Relaxed crystal structures

Lu2Te (R-3m), relaxed in r2SCAN+rVV10:
{"group": "R-3m", "cell": {"a": 3.877, "c": 19.971}, "sites": [["Te", "3a", 0, 0, 0], ["Lu", "6c", 0, 0, 0.2324]]}

YAlTe (P4/nmm), relaxed in r2SCAN+rVV10:
{"group": "P4/nmm", "origin": 2, "cell": {"a": 4.144, "c": 9.166}, "sites": [["Al", "2a", 0.75, 0.25, 0], ["Y", "2c", 0.25, 0.25, 0.2738], ["Te", "2c", 0.25, 0.25, 0.6362]]}

YAlTe (P-3m1), relaxed in r2SCAN+rVV10:
{"group": "P-3m1", "cell": {"a": 4.374, "c": 10.707}, "sites": [["Al", "2d", "1/3", "2/3", -0.0004], ["Y", "2c", 0, 0, 0.2041], ["Te", "2d", "1/3", "2/3", 0.3529]]}

In2Te (I4/mmm), relaxed in r2SCAN+rVV10:
{"group": "I4/mmm", "cell": {"a": 3.856, "c": 11.562}, "sites": [["Te", "2a", 0, 0, 0], ["In", "4e", 0, 0, 0.3453]]}

Y4CdTe3 (Pm-3m), relaxed in r2SCAN+rVV10:
{"group": "Pm-3m", "cell": {"a": 6.14}, "sites": [["Cd", "1a", 0, 0, 0], ["Te", "3c", 0, 0.5, 0.5], ["Y", "3d", 0.5, 0, 0], ["Y", "1b", 0.5, 0.5, 0.5]]}

Y2MgTe2 (P4/nmm), relaxed in PBEsol:
{"group": "P4/nmm", "origin": 2, "cell": {"a": 4.239, "c": 14.833}, "sites": [["Mg", "2a", 0.75, 0.25, 0], ["Y", "2c", 0.25, 0.25, 0.2003], ["Te", "2c", 0.25, 0.25, 0.4091], ["Y", "2c", 0.25, 0.25, 0.6245], ["Te", "2c", 0.25, 0.25, 0.8266]]}

Th2CdTe (Fm-3m), relaxed in PBEsol:
{"group": "Fm-3m", "cell": {"a": 7.6}, "sites": [["Cd", "4a", 0, 0, 0], ["Te", "4b", 0.5, 0.5, 0.5], ["Th", "8c", 0.25, 0.25, 0.25]]}

Th2MgTe (Fm-3m), relaxed in PBEsol:
{"group": "Fm-3m", "cell": {"a": 7.635}, "sites": [["Mg", "4a", 0, 0, 0], ["Te", "4b", 0.5, 0.5, 0.5], ["Th", "8c", 0.25, 0.25, 0.25]]}

Zr2CdTe (Fm-3m), relaxed in PBEsol:
{"group": "Fm-3m", "cell": {"a": 6.986}, "sites": [["Cd", "4a", 0, 0, 0], ["Te", "4b", 0.5, 0.5, 0.5], ["Zr", "8c", 0.25, 0.25, 0.25]]}

Zr2CdTe (Fm-3m), relaxed in r2SCAN+rVV10:
{"group": "Fm-3m", "cell": {"a": 7.038}, "sites": [["Cd", "4a", 0, 0, 0], ["Te", "4b", 0.5, 0.5, 0.5], ["Zr", "8c", 0.25, 0.25, 0.25]]}

MgZr2Te (Fm-3m), relaxed in r2SCAN+rVV10:
{"group": "Fm-3m", "cell": {"a": 7.049}, "sites": [["Mg", "4a", 0, 0, 0], ["Te", "4b", 0.5, 0.5, 0.5], ["Zr", "8c", 0.25, 0.25, 0.25]]}
